Relaxed surfaces of Y2C3 (I-43d)

Miller indices refer to the conventional cell with roughly a = 8.2 Å. A slab's termination, or an adsorbate's site, needn't be the most stable one. Unless it was free, the lattice is the bulk crystal's, which may come from another functional.

A (110) slab (24 C and 16 Y atoms), relaxed in RPBE with the first 27 atoms held:
40
Lattice="7.1973 0 0 -2.3991 6.7857 0 0 0 26.793" pbc="T T F"
C 1.029 1.978 6.749
C 1.966 1.112 7.001
Y 4.572 6.644 7.123
Y 3.1 3.312 7.681
Y -0.571 3.479 7.757
C 4.867 1.753 8.075
Y 0.981 6.531 8.296
C 4.754 4.78 8.696
C 5.878 1.156 8.779
C -1.448 5.677 9.082
C 1.27 3.865 9.327
Y 0.958 1.355 9.957
C 2.187 3.543 10.287
Y 4.557 2.378 10.547
Y 3.358 5.771 10.547
C 3.386 0.15 10.807
Y -0.241 4.748 11.138
C 2.612 0.698 11.756
C 6.21 1.149 12.016
C -0.213 2.244 12.016
C 4.586 4.391 12.277
Y 2.158 3.052 12.895
C 3.811 4.939 13.225
Y 0.723 0 13.486
Y 4.322 0 13.486
C 0.213 4.939 13.746
Y 5.757 3.052 14.076
C 0.789 4.145 14.687
C 3.423 2.216 14.989
C 6.362 0.82 15.243
C 2.939 0.986 15.378
Y 3.451 4.818 15.802
C 0.059 0.085 15.955
Y 1.121 2.416 16.365
Y -0.241 5.693 16.392
C 5.27 3.847 16.895
Y 4.803 1.276 16.963
C -0.92 3.215 17.373
C 1.817 4.493 17.652
C 1.972 5.764 17.736

A (110) slab with N added as an adsorbate (24 C, 1 N and 16 Y atoms), relaxed in RPBE with the first 29 atoms held:
41
Lattice="7.1973 0 0 -2.3991 6.7857 0 0 0 26.793" pbc="T T F"
C 2.005 5.79 6.519
C 1.867 4.517 6.587
C -0.876 3.256 7.053
Y 4.823 1.31 7.326
C 5.28 3.876 7.478
Y 1.188 2.443 7.905
Y -0.207 5.727 7.864
C 0.103 0.122 8.32
Y 3.448 4.877 8.511
C 2.969 0.997 8.913
C 6.396 0.836 9.031
C 3.452 2.212 9.337
C 0.987 4.391 9.599
Y 5.757 3.052 10.217
C 0.213 4.939 10.547
Y 0.723 0 10.807
Y 4.322 0 10.807
C 3.811 4.939 11.068
Y 2.158 3.052 11.398
C 4.586 4.391 12.016
C 6.21 1.149 12.277
C -0.213 2.244 12.277
C 2.612 0.698 12.537
Y -0.241 4.748 13.155
C 3.386 0.15 13.486
Y 4.557 2.378 13.746
Y 3.358 5.771 13.746
C 2.187 3.543 14.006
Y 0.958 1.355 14.336
C 1.241 3.767 14.958
C -1.414 5.689 15.256
C 5.921 1.301 15.475
C 4.81 4.812 15.633
C 4.87 1.807 16.222
Y 1.006 6.586 16.218
Y -0.526 3.466 16.546
Y 3.032 3.49 16.683
Y 4.275 6.654 17.225
N 2.436 5.499 17.434
C 1.858 1.16 17.532
C 0.955 2.008 17.839

A (110) slab with N added as an adsorbate (24 C, 1 N and 16 Y atoms), relaxed in RPBE with the first 27 atoms held:
41
Lattice="7.1973 0 0 -2.3991 6.7857 0 0 0 26.793" pbc="T T F"
C 1.029 1.978 6.749
C 1.966 1.112 7.001
Y 4.572 6.644 7.123
Y 3.1 3.312 7.681
Y -0.571 3.479 7.757
C 4.867 1.753 8.075
Y 0.981 6.531 8.296
C 4.754 4.78 8.696
C 5.878 1.156 8.779
C -1.448 5.677 9.082
C 1.27 3.865 9.327
Y 0.958 1.355 9.957
C 2.187 3.543 10.287
Y 4.557 2.378 10.547
Y 3.358 5.771 10.547
C 3.386 0.15 10.807
Y -0.241 4.748 11.138
C 2.612 0.698 11.756
C 6.21 1.149 12.016
C -0.213 2.244 12.016
C 4.586 4.391 12.277
Y 2.158 3.052 12.895
C 3.811 4.939 13.225
Y 0.723 0 13.486
Y 4.322 0 13.486
C 0.213 4.939 13.746
Y 5.757 3.052 14.076
C 0.877 4.21 14.7
C 3.488 2.142 14.816
C 2.92 1.003 15.298
C 6.269 0.693 15.36
Y 3.403 4.867 15.817
C 0.094 0.078 15.969
Y 1.109 2.348 16.351
Y -0.185 5.718 16.37
C 5.341 3.873 16.655
Y 4.533 1.42 17.099
C -0.928 3.222 17.254
N 1.865 5.883 17.717
C 2.666 3.425 17.82
C 2.188 4.638 17.925

A (110) slab with N added as an adsorbate (24 C, 1 N and 16 Y atoms), relaxed in RPBE with the first 27 atoms held:
41
Lattice="7.1973 0 0 -2.3991 6.7857 0 0 0 26.793" pbc="T T F"
C 1.029 1.978 6.749
C 1.966 1.112 7.001
Y 4.572 6.644 7.123
Y 3.1 3.312 7.681
Y -0.571 3.479 7.757
C 4.867 1.753 8.075
Y 0.981 6.531 8.296
C 4.754 4.78 8.696
C 5.878 1.156 8.779
C -1.448 5.677 9.082
C 1.27 3.865 9.327
Y 0.958 1.355 9.957
C 2.187 3.543 10.287
Y 4.557 2.378 10.547
Y 3.358 5.771 10.547
C 3.386 0.15 10.807
Y -0.241 4.748 11.138
C 2.612 0.698 11.756
C 6.21 1.149 12.016
C -0.213 2.244 12.016
C 4.586 4.391 12.277
Y 2.158 3.052 12.895
C 3.811 4.939 13.225
Y 0.723 0 13.486
Y 4.322 0 13.486
C 0.213 4.939 13.746
Y 5.757 3.052 14.076
C 0.859 4.19 14.697
C 3.49 2.157 14.821
C 6.269 0.698 15.329
C 2.924 1.017 15.306
Y 3.411 4.848 15.841
C 0.086 0.084 15.961
Y 1.103 2.339 16.343
Y -0.187 5.724 16.368
C 5.354 3.863 16.701
Y 4.6 1.374 17.066
C -0.908 3.229 17.303
N 2.602 3.366 17.791
C 1.896 5.841 17.76
C 2.182 4.563 17.937

A (110) slab (24 C and 16 Y atoms), relaxed in RPBE with the first 29 atoms held:
40
Lattice="7.1973 0 0 -2.3991 6.7857 0 0 0 26.793" pbc="T T F"
C 2.005 5.79 6.519
C 1.867 4.517 6.587
C -0.876 3.256 7.053
Y 4.823 1.31 7.326
C 5.28 3.876 7.478
Y 1.188 2.443 7.905
Y -0.207 5.727 7.864
C 0.103 0.122 8.32
Y 3.448 4.877 8.511
C 2.969 0.997 8.913
C 6.396 0.836 9.031
C 3.452 2.212 9.337
C 0.987 4.391 9.599
Y 5.757 3.052 10.217
C 0.213 4.939 10.547
Y 0.723 0 10.807
Y 4.322 0 10.807
C 3.811 4.939 11.068
Y 2.158 3.052 11.398
C 4.586 4.391 12.016
C 6.21 1.149 12.277
C -0.213 2.244 12.277
C 2.612 0.698 12.537
Y -0.241 4.748 13.155
C 3.386 0.15 13.486
Y 4.557 2.378 13.746
Y 3.358 5.771 13.746
C 2.187 3.543 14.006
Y 0.958 1.355 14.336
C 1.27 3.864 14.966
C -1.449 5.674 15.216
C 5.885 1.17 15.509
C 4.749 4.781 15.603
Y 0.976 6.532 15.999
C 4.868 1.747 16.219
Y -0.57 3.486 16.534
Y 3.1 3.311 16.614
Y 4.564 6.651 17.172
C 1.96 1.115 17.293
C 1.025 1.981 17.552

A (110) slab with H added as an adsorbate (24 C, 1 H and 16 Y atoms), relaxed in RPBE with the first 29 atoms held:
41
Lattice="7.1973 0 0 -2.3991 6.7857 0 0 0 26.793" pbc="T T F"
C 2.005 5.79 6.519
C 1.867 4.517 6.587
C -0.876 3.256 7.053
Y 4.823 1.31 7.326
C 5.28 3.876 7.478
Y 1.188 2.443 7.905
Y -0.207 5.727 7.864
C 0.103 0.122 8.32
Y 3.448 4.877 8.511
C 2.969 0.997 8.913
C 6.396 0.836 9.031
C 3.452 2.212 9.337
C 0.987 4.391 9.599
Y 5.757 3.052 10.217
C 0.213 4.939 10.547
Y 0.723 0 10.807
Y 4.322 0 10.807
C 3.811 4.939 11.068
Y 2.158 3.052 11.398
C 4.586 4.391 12.016
C 6.21 1.149 12.277
C -0.213 2.244 12.277
C 2.612 0.698 12.537
Y -0.241 4.748 13.155
C 3.386 0.15 13.486
Y 4.557 2.378 13.746
Y 3.358 5.771 13.746
C 2.187 3.543 14.006
Y 0.958 1.355 14.336
C 1.275 3.88 14.971
C -1.4 5.683 15.235
C 5.827 1.094 15.519
C 4.778 4.784 15.554
Y 1.017 6.507 16.035
C 4.844 1.763 16.2
Y -0.598 3.448 16.524
Y 3.095 3.359 16.612
Y 4.521 6.592 17.147
C 1.969 1.103 17.304
C 1.018 1.953 17.538
H 2.542 5.49 17.538

A (110) slab with H added as an adsorbate (24 C, 1 H and 16 Y atoms), relaxed in RPBE with the first 29 atoms held:
41
Lattice="7.1973 0 0 -2.3991 6.7857 0 0 0 26.793" pbc="T T F"
C 2.005 5.79 6.519
C 1.867 4.517 6.587
C -0.876 3.256 7.053
Y 4.823 1.31 7.326
C 5.28 3.876 7.478
Y 1.188 2.443 7.905
Y -0.207 5.727 7.864
C 0.103 0.122 8.32
Y 3.448 4.877 8.511
C 2.969 0.997 8.913
C 6.396 0.836 9.031
C 3.452 2.212 9.337
C 0.987 4.391 9.599
Y 5.757 3.052 10.217
C 0.213 4.939 10.547
Y 0.723 0 10.807
Y 4.322 0 10.807
C 3.811 4.939 11.068
Y 2.158 3.052 11.398
C 4.586 4.391 12.016
C 6.21 1.149 12.277
C -0.213 2.244 12.277
C 2.612 0.698 12.537
Y -0.241 4.748 13.155
C 3.386 0.15 13.486
Y 4.557 2.378 13.746
Y 3.358 5.771 13.746
C 2.187 3.543 14.006
Y 0.958 1.355 14.336
C 1.288 3.875 14.976
C -1.373 5.67 15.204
C 4.854 4.694 15.35
C 5.854 1.051 15.536
Y 1.005 6.499 15.973
C 4.902 1.717 16.223
Y 3.175 3.321 16.632
Y -0.598 3.493 16.624
C 2.001 1.111 17.238
Y 4.662 6.48 17.164
C 1.034 1.935 17.495
H 4.786 4.377 18.021
